Relaxed structures from a DFT study of Mg on Al's site at the top of the slip by 1/6[11-2] on (111) in Al (Fm-3m)

They can include metastable forms and reference structures, such as a clean host or a free molecule. Learned potentials proposed many of the starting structures, and made any amorphous part.

A guest at one site (Al119Mg), relaxed in r2SCAN with the slip held:
120
Lattice="8.4746 -4.8928 0 0 9.7857 0 -0.5367 1.3211 23.1766" pbc="T T T"
Al 5.65 -1.631 1.095
Al 1.413 0.815 1.095
Al 4.237 0.815 1.095
Al 7.063 0.815 1.095
Al 0 3.262 1.094
Al 2.825 3.262 1.095
Al 5.65 3.262 1.094
Al 1.413 5.709 1.094
Al 4.237 5.709 1.094
Al 7.062 5.709 1.095
Al 0 8.154 1.095
Al 2.824 8.155 1.094
Al 4.238 -0.816 3.395
Al 7.063 -0.816 3.397
Al -0.001 1.631 3.396
Al 2.824 1.631 3.396
Al 5.651 1.63 3.397
Al 1.412 4.078 3.396
Al 4.238 4.078 3.397
Al 7.062 4.077 3.396
Al 0.001 6.523 3.398
Al 2.825 6.524 3.396
Al 5.65 6.524 3.398
Al 1.412 8.969 3.396
Al 7.063 -2.445 5.706
Al 2.825 -0.003 5.704
Al 5.651 -0.001 5.703
Al 1.41 2.448 5.704
Al 4.239 2.448 5.704
Al 7.062 2.446 5.704
Al 0.001 4.892 5.705
Al 2.825 4.895 5.703
Al 5.649 4.893 5.704
Al 1.414 7.339 5.706
Al 4.236 7.34 5.705
Al -0.002 9.785 5.701
Al 5.653 -1.631 8.015
Al 1.401 0.809 8.002
Al 4.247 0.81 8.005
Al 7.069 0.812 8.007
Al 0.006 3.26 8.023
Al 2.825 3.272 8.004
Al 5.645 3.259 8.015
Al 1.414 5.711 8.014
Al 4.237 5.716 8.007
Al 7.055 5.706 8.006
Al -0.006 8.15 8.007
Al 2.826 8.161 8.023
Al 7.069 -0.819 10.339
Al -0.046 1.621 10.331
Al 5.696 1.625 10.328
Al 4.255 4.12 10.328
Al 7.054 4.073 10.323
Al 0.004 6.519 10.333
Al 2.825 6.531 10.34
Al 5.647 6.529 10.334
Al 1.381 8.935 10.331
Al 4.256 -0.832 10.353
Mg 2.824 1.63 10.388
Al 1.408 4.103 10.353
Al 5.122 -1.955 12.74
Al 7.937 -1.94 12.733
Al 0.892 0.515 12.716
Al 6.53 0.503 12.735
Al 5.089 2.938 12.703
Al 7.933 2.959 12.717
Al 0.868 5.413 12.74
Al 3.701 5.404 12.734
Al 6.529 5.391 12.716
Al 2.288 7.844 12.733
Al 3.721 0.474 12.793
Al 2.271 2.986 12.793
Al 7.938 -3.574 15.042
Al 6.526 3.768 15.036
Al 0.874 8.661 15.042
Al 3.701 -1.136 15.064
Al 6.526 -1.127 15.053
Al 2.285 1.319 15.07
Al 5.119 1.325 15.055
Al 7.935 1.327 15.052
Al 0.866 3.773 15.064
Al 3.708 3.77 15.056
Al 2.287 6.216 15.053
Al 5.117 6.21 15.052
Al 6.526 -2.757 17.356
Al 2.286 -0.314 17.359
Al 5.114 -0.31 17.359
Al 7.934 -0.305 17.361
Al 0.871 2.137 17.36
Al 3.702 2.137 17.361
Al 6.528 2.14 17.358
Al 2.288 4.584 17.36
Al 5.117 4.583 17.359
Al 7.936 4.582 17.351
Al 0.876 7.03 17.356
Al 3.703 7.024 17.361
Al 5.113 -1.941 19.663
Al 7.936 -1.941 19.664
Al 0.875 0.505 19.663
Al 3.7 0.506 19.663
Al 6.525 0.507 19.664
Al 2.288 2.952 19.663
Al 5.114 2.952 19.665
Al 7.938 2.953 19.663
Al 0.876 5.399 19.664
Al 3.702 5.397 19.664
Al 6.526 5.399 19.663
Al 2.288 7.843 19.664
Al 7.937 -3.572 21.967
Al 3.701 -1.126 21.966
Al 6.525 -1.125 21.966
Al 2.288 1.321 21.966
Al 5.113 1.321 21.967
Al 7.938 1.321 21.966
Al 0.876 3.767 21.966
Al 3.701 3.767 21.966
Al 6.526 3.768 21.965
Al 2.288 6.214 21.967
Al 5.113 6.213 21.966
Al 0.875 8.661 21.966

A guest at one site (Al119Mg), relaxed in r2SCAN with the slip held:
120
Lattice="8.4746 -4.8928 0 0 9.7857 0 -0.5367 1.3211 23.1766" pbc="T T T"
Al 5.65 -1.631 1.09
Al 1.412 0.816 1.089
Al 4.238 0.815 1.09
Al 7.062 0.815 1.091
Al 0 3.263 1.09
Al 2.825 3.263 1.09
Al 5.649 3.262 1.09
Al 1.412 5.709 1.089
Al 4.237 5.708 1.09
Al 7.061 5.708 1.089
Al -0.001 8.154 1.089
Al 2.826 8.154 1.09
Al 4.24 -0.817 3.392
Al 7.061 -0.816 3.395
Al -0.003 1.633 3.392
Al 2.828 1.633 3.391
Al 5.65 1.631 3.395
Al 1.412 4.08 3.392
Al 4.238 4.077 3.395
Al 7.06 4.076 3.392
Al 0.001 6.523 3.394
Al 2.824 6.523 3.395
Al 5.649 6.525 3.395
Al 1.412 8.967 3.392
Al 7.064 -2.447 5.71
Al 2.839 -0.008 5.689
Al 5.654 -0.001 5.705
Al 4.236 2.446 5.71
Al 7.058 2.443 5.705
Al 1.413 2.463 5.689
Al -0.001 4.898 5.705
Al 2.826 4.897 5.705
Al 5.645 4.891 5.705
Al 1.413 7.341 5.71
Al 4.241 7.336 5.705
Al -0.014 9.778 5.69
Al 5.648 -1.63 8.021
Mg 1.411 0.815 8.035
Al 4.267 0.818 8.023
Al 7.062 0.816 8.022
Al -0.014 3.286 8.024
Al 2.841 3.286 8.022
Al 5.651 3.263 8.022
Al 1.412 5.707 8.021
Al 4.237 5.708 8.022
Al 7.033 5.709 8.022
Al -0.014 8.129 8.022
Al 2.838 8.13 8.023
Al 4.235 -0.813 10.345
Al 7.056 -0.812 10.349
Al 5.657 1.634 10.348
Al 1.413 4.074 10.344
Al 4.245 4.082 10.347
Al 7.064 4.078 10.342
Al -0.002 6.517 10.347
Al 2.826 6.517 10.349
Al 5.643 6.526 10.348
Al -0.02 1.641 10.373
Al 2.846 1.643 10.369
Al 1.411 8.948 10.373
Al 5.114 -1.941 12.734
Al 7.935 -1.937 12.741
Al 0.875 0.505 12.747
Al 3.701 0.503 12.737
Al 6.524 0.507 12.737
Al 2.286 2.954 12.737
Al 5.115 2.953 12.734
Al 7.938 2.951 12.731
Al 0.876 5.399 12.734
Al 3.701 5.397 12.737
Al 6.525 5.399 12.732
Al 2.291 7.841 12.74
Al 7.939 1.321 15.05
Al 6.525 3.767 15.048
Al 5.113 6.215 15.05
Al 7.935 -3.571 15.052
Al 3.701 -1.126 15.052
Al 6.523 -1.123 15.052
Al 2.289 1.321 15.052
Al 5.114 1.323 15.052
Al 0.875 3.768 15.052
Al 3.703 3.768 15.052
Al 2.29 6.211 15.052
Al 0.875 8.657 15.051
Al 6.524 -2.756 17.355
Al 2.288 -0.309 17.354
Al 5.113 -0.31 17.354
Al 7.938 -0.31 17.354
Al 0.876 2.136 17.354
Al 3.701 2.137 17.355
Al 6.525 2.137 17.353
Al 2.289 4.583 17.354
Al 5.113 4.583 17.354
Al 7.937 4.583 17.354
Al 0.876 7.028 17.354
Al 3.701 7.029 17.354
Al 5.113 -1.941 19.66
Al 7.938 -1.941 19.66
Al 0.875 0.506 19.66
Al 3.701 0.506 19.66
Al 6.525 0.506 19.659
Al 2.288 2.952 19.66
Al 5.113 2.952 19.659
Al 7.937 2.952 19.66
Al 0.876 5.399 19.66
Al 3.701 5.398 19.66
Al 6.525 5.398 19.66
Al 2.288 7.845 19.66
Al 7.938 -3.572 21.962
Al 3.701 -1.126 21.962
Al 6.525 -1.125 21.962
Al 2.288 1.321 21.962
Al 5.114 1.321 21.962
Al 7.938 1.322 21.962
Al 0.876 3.767 21.963
Al 3.701 3.767 21.962
Al 6.525 3.767 21.962
Al 2.288 6.215 21.962
Al 5.113 6.213 21.961
Al 0.875 8.661 21.962

A guest at one site (Al119Mg), relaxed in r2SCAN with the slip held:
120
Lattice="8.4746 -4.8928 0 0 9.7857 0 -0.5367 1.3211 23.1766" pbc="T T T"
Al 5.649 -1.63 1.089
Al 1.412 0.812 1.085
Al 4.24 0.814 1.086
Al 7.062 0.815 1.089
Al -0.003 3.264 1.085
Al 2.828 3.264 1.085
Al 5.65 3.262 1.089
Al 1.413 5.711 1.087
Al 4.238 5.709 1.089
Al 7.059 5.707 1.087
Al 0 8.154 1.089
Al 2.824 8.154 1.089
Al 4.24 -0.819 3.396
Al 7.062 -0.815 3.399
Al -0.014 1.622 3.378
Al 2.839 1.622 3.377
Al 5.654 1.631 3.395
Al 1.412 4.094 3.377
Al 4.237 4.077 3.399
Al 7.059 4.074 3.396
Al -0.002 6.528 3.395
Al 2.826 6.527 3.395
Al 5.645 6.523 3.396
Al 1.412 8.97 3.399
Al 7.034 -2.447 5.715
Al 2.838 -0.024 5.715
Al 5.65 0 5.715
Mg 1.413 2.447 5.713
Al 4.266 2.447 5.715
Al 7.062 2.446 5.715
Al -0.014 4.917 5.715
Al 2.839 4.917 5.715
Al 5.65 4.893 5.715
Al 1.412 7.339 5.715
Al 4.237 7.339 5.715
Al -0.014 9.762 5.715
Al 5.646 -1.631 8.032
Al 4.236 0.816 8.029
Al 7.059 0.818 8.032
Al 5.654 3.263 8.032
Al 1.412 5.707 8.029
Al 4.24 5.712 8.032
Al 7.063 5.709 8.029
Al -0.002 8.152 8.032
Al 2.826 8.151 8.033
Al 1.412 0.799 8.051
Al -0.014 3.27 8.051
Al 2.84 3.27 8.051
Al 7.063 4.077 10.35
Al -0.001 6.524 10.35
Al 5.65 6.525 10.35
Al 4.237 -0.816 10.35
Al 7.06 -0.815 10.352
Al -0.002 1.63 10.354
Al 2.827 1.629 10.354
Al 5.65 1.631 10.35
Al 1.413 4.08 10.354
Al 4.239 4.078 10.352
Al 2.825 6.525 10.35
Al 1.412 8.968 10.352
Al 5.113 -1.94 12.733
Al 7.936 -1.941 12.734
Al 0.875 0.504 12.733
Al 3.701 0.505 12.735
Al 6.525 0.507 12.734
Al 2.288 2.952 12.735
Al 5.114 2.952 12.735
Al 7.938 2.952 12.733
Al 0.875 5.399 12.735
Al 3.701 5.399 12.735
Al 6.524 5.398 12.733
Al 2.289 7.843 12.734
Al 7.938 -3.572 15.046
Al 3.701 -1.125 15.046
Al 6.525 -1.125 15.046
Al 2.288 1.321 15.046
Al 5.113 1.321 15.046
Al 7.938 1.321 15.046
Al 0.876 3.767 15.046
Al 3.701 3.768 15.047
Al 6.525 3.768 15.046
Al 2.289 6.214 15.046
Al 5.113 6.214 15.046
Al 0.876 8.659 15.046
Al 7.938 -0.31 17.35
Al 6.525 2.136 17.35
Al 2.288 4.583 17.35
Al 5.113 4.583 17.35
Al 3.701 7.029 17.35
Al 6.525 -2.757 17.35
Al 2.288 -0.31 17.35
Al 5.113 -0.31 17.35
Al 0.875 2.137 17.35
Al 3.701 2.137 17.35
Al 7.938 4.583 17.35
Al 0.876 7.03 17.35
Al 5.113 -1.941 19.656
Al 7.938 -1.941 19.656
Al 0.876 0.506 19.656
Al 3.701 0.505 19.656
Al 6.525 0.506 19.656
Al 2.288 2.952 19.656
Al 5.113 2.952 19.656
Al 7.938 2.953 19.656
Al 0.876 5.398 19.656
Al 3.701 5.399 19.656
Al 6.525 5.398 19.656
Al 2.288 7.845 19.656
Al 7.937 -3.572 21.957
Al 3.701 -1.126 21.958
Al 6.525 -1.126 21.957
Al 2.289 1.32 21.958
Al 5.113 1.321 21.959
Al 7.938 1.322 21.958
Al 0.876 3.768 21.956
Al 3.701 3.767 21.958
Al 6.525 3.768 21.958
Al 2.288 6.215 21.958
Al 5.113 6.214 21.958
Al 0.876 8.661 21.958

A guest at one site (Al119Mg), relaxed in r2SCAN with the slip held:
120
Lattice="8.4746 -4.8928 0 0 9.7857 0 -0.5367 1.3211 23.1766" pbc="T T T"
Al 5.653 -1.634 1.089
Al 1.398 0.807 1.071
Al 4.252 0.807 1.071
Al 7.067 0.815 1.089
Al 0 3.262 1.092
Al 2.825 3.279 1.071
Al 5.649 3.262 1.092
Al 1.411 5.713 1.089
Al 4.239 5.712 1.089
Al 7.057 5.707 1.089
Al -0.003 8.151 1.089
Al 2.825 8.155 1.093
Al 4.251 -0.84 3.405
Al 7.062 -0.816 3.405
Al -0.028 1.631 3.405
Mg 2.825 1.631 3.406
Al 5.678 1.631 3.405
Al 1.399 4.102 3.405
Al 4.251 4.102 3.405
Al 7.062 4.077 3.405
Al 0 6.524 3.405
Al 2.825 6.524 3.405
Al 5.65 6.523 3.405
Al 1.398 8.946 3.405
Al 7.058 -2.446 5.724
Al 2.825 -0.017 5.743
Al 5.649 0 5.721
Al 7.067 2.447 5.724
Al 1.398 2.455 5.743
Al 4.252 2.455 5.743
Al -0.003 4.896 5.724
Al 2.825 4.893 5.72
Al 5.653 4.896 5.724
Al 1.411 7.335 5.724
Al 4.239 7.335 5.724
Al 0 9.786 5.721
Al 5.65 -1.631 8.032
Al 1.41 0.814 8.036
Al 4.24 0.814 8.037
Al 7.062 0.815 8.032
Al -0.003 3.264 8.035
Al 2.825 3.265 8.037
Al 5.652 3.263 8.035
Al 1.413 5.709 8.032
Al 4.237 5.709 8.032
Al 7.062 5.708 8.032
Al -0.001 8.155 8.032
Al 2.825 8.152 8.035
Al 4.237 -0.816 10.348
Al 7.061 -0.815 10.348
Al 0 1.631 10.348
Al 5.65 1.631 10.349
Al 1.412 4.078 10.348
Al 4.238 4.078 10.349
Al 7.063 4.078 10.348
Al 0 6.524 10.347
Al 2.825 6.522 10.348
Al 5.65 6.523 10.348
Al 1.412 8.969 10.348
Al 2.825 1.631 10.35
Al 5.113 -1.941 12.729
Al 7.937 -1.941 12.729
Al 0.876 0.506 12.729
Al 3.701 0.506 12.729
Al 6.526 0.506 12.729
Al 2.288 2.952 12.729
Al 5.113 2.952 12.73
Al 7.938 2.952 12.729
Al 0.876 5.399 12.729
Al 3.701 5.399 12.729
Al 6.525 5.398 12.729
Al 2.288 7.844 12.729
Al 7.937 -3.572 15.043
Al 3.701 -1.125 15.043
Al 6.526 -1.125 15.042
Al 2.288 1.321 15.042
Al 5.113 1.321 15.043
Al 7.938 1.321 15.042
Al 0.876 3.767 15.042
Al 3.701 3.767 15.042
Al 6.526 3.768 15.042
Al 2.288 6.214 15.042
Al 5.113 6.214 15.042
Al 0.875 8.661 15.043
Al 6.525 -2.757 17.346
Al 2.288 -0.31 17.346
Al 5.113 -0.31 17.346
Al 7.938 -0.31 17.346
Al 0.876 2.136 17.346
Al 3.7 2.136 17.347
Al 6.526 2.136 17.347
Al 2.288 4.583 17.347
Al 5.113 4.583 17.347
Al 7.938 4.583 17.346
Al 0.876 7.03 17.346
Al 3.701 7.03 17.346
Al 2.288 2.952 19.65
Al 5.113 -1.941 19.652
Al 7.937 -1.941 19.651
Al 0.875 0.505 19.651
Al 3.702 0.505 19.652
Al 6.526 0.506 19.653
Al 5.114 2.952 19.652
Al 7.938 2.952 19.652
Al 0.875 5.4 19.652
Al 3.701 5.4 19.652
Al 6.525 5.398 19.652
Al 2.288 7.845 19.652
Al 7.935 -3.573 21.954
Al 3.7 -1.126 21.956
Al 6.525 -1.125 21.957
Al 2.288 1.318 21.953
Al 5.116 1.32 21.954
Al 7.937 1.321 21.956
Al 0.873 3.769 21.953
Al 3.703 3.769 21.952
Al 6.525 3.768 21.956
Al 2.288 6.217 21.954
Al 5.114 6.214 21.956
Al 0.876 8.659 21.956

A guest at one site (Al119Mg), relaxed in r2SCAN with the slip held:
120
Lattice="8.4746 -4.8928 0 0 9.7857 0 -0.5367 1.3211 23.1766" pbc="T T T"
Al 5.65 -1.631 1.099
Mg 1.412 0.815 1.097
Al 4.265 0.816 1.099
Al 7.062 0.816 1.099
Al -0.014 3.286 1.099
Al 2.839 3.286 1.099
Al 5.65 3.262 1.099
Al 1.412 5.708 1.099
Al 4.237 5.708 1.099
Al 7.034 5.708 1.099
Al -0.014 8.13 1.099
Al 2.839 8.131 1.099
Al 4.237 -0.815 3.412
Al 7.059 -0.812 3.415
Al -0.015 1.639 3.433
Al 2.839 1.639 3.434
Al 5.654 1.632 3.415
Al 1.412 4.077 3.411
Al 4.241 4.081 3.414
Al 7.063 4.077 3.411
Al -0.001 6.52 3.415
Al 2.826 6.52 3.415
Al 5.645 6.525 3.415
Al 1.413 8.953 3.433
Al 7.059 -2.445 5.727
Al 2.827 -0.002 5.728
Al 5.65 -0.001 5.724
Al 1.412 2.449 5.728
Al 4.24 2.448 5.727
Al 7.062 2.447 5.724
Al 0 4.894 5.724
Al 2.825 4.894 5.725
Al 5.65 4.893 5.724
Al 1.413 7.336 5.727
Al 4.238 7.339 5.725
Al -0.003 9.784 5.728
Al 5.649 -1.631 8.03
Al 1.413 0.815 8.032
Al 4.238 0.816 8.031
Al 7.062 0.816 8.03
Al -0.001 3.263 8.031
Al 2.826 3.262 8.031
Al 5.65 3.262 8.03
Al 1.412 5.708 8.03
Al 4.237 5.708 8.03
Al 7.062 5.709 8.031
Al 0 8.154 8.031
Al 2.825 8.153 8.031
Al 4.237 -0.815 10.343
Al 7.062 -0.815 10.344
Al 0 1.631 10.344
Al 2.825 1.631 10.344
Al 5.65 1.631 10.344
Al 1.413 4.077 10.343
Al 4.238 4.078 10.343
Al 7.062 4.077 10.343
Al 0 6.523 10.344
Al 2.825 6.523 10.344
Al 5.649 6.524 10.343
Al 1.412 8.97 10.343
Al 5.113 -1.941 12.725
Al 7.938 -1.941 12.725
Al 0.875 0.506 12.726
Al 3.701 0.506 12.726
Al 6.526 0.505 12.725
Al 2.288 2.952 12.725
Al 5.113 2.952 12.725
Al 7.937 2.952 12.726
Al 0.876 5.399 12.725
Al 3.701 5.398 12.725
Al 6.525 5.398 12.726
Al 2.288 7.845 12.725
Al 7.938 -3.572 15.038
Al 3.701 -1.126 15.038
Al 6.525 -1.125 15.039
Al 2.288 1.321 15.039
Al 5.114 1.321 15.039
Al 7.938 1.322 15.038
Al 0.876 3.767 15.039
Al 3.701 3.768 15.039
Al 6.525 3.767 15.038
Al 2.288 6.214 15.038
Al 5.113 6.214 15.038
Al 0.875 8.661 15.039
Al 6.525 -2.757 17.342
Al 2.289 -0.31 17.342
Al 5.113 -0.31 17.343
Al 7.938 -0.309 17.342
Al 0.876 2.137 17.34
Al 3.701 2.136 17.342
Al 6.525 2.137 17.343
Al 2.288 4.584 17.342
Al 5.113 4.583 17.343
Al 7.937 4.582 17.342
Al 0.876 7.03 17.343
Al 3.701 7.029 17.342
Al 7.935 -1.939 19.646
Al 0.876 0.503 19.646
Al 3.703 0.504 19.648
Al 2.291 2.954 19.646
Al 0.876 5.402 19.648
Al 6.523 5.397 19.648
Al 5.113 -1.94 19.651
Al 6.525 0.506 19.65
Al 5.113 2.952 19.65
Al 7.938 2.951 19.65
Al 3.701 5.398 19.65
Al 2.288 7.844 19.65
Al 7.923 -3.58 21.938
Al 2.303 1.312 21.938
Al 0.875 3.785 21.938
Al 3.704 -1.129 21.957
Al 6.526 -1.126 21.96
Al 5.118 1.32 21.956
Al 7.936 1.325 21.957
Al 3.7 3.768 21.96
Al 6.522 3.764 21.957
Al 2.289 6.218 21.956
Al 5.109 6.213 21.956
Al 0.876 8.66 21.961
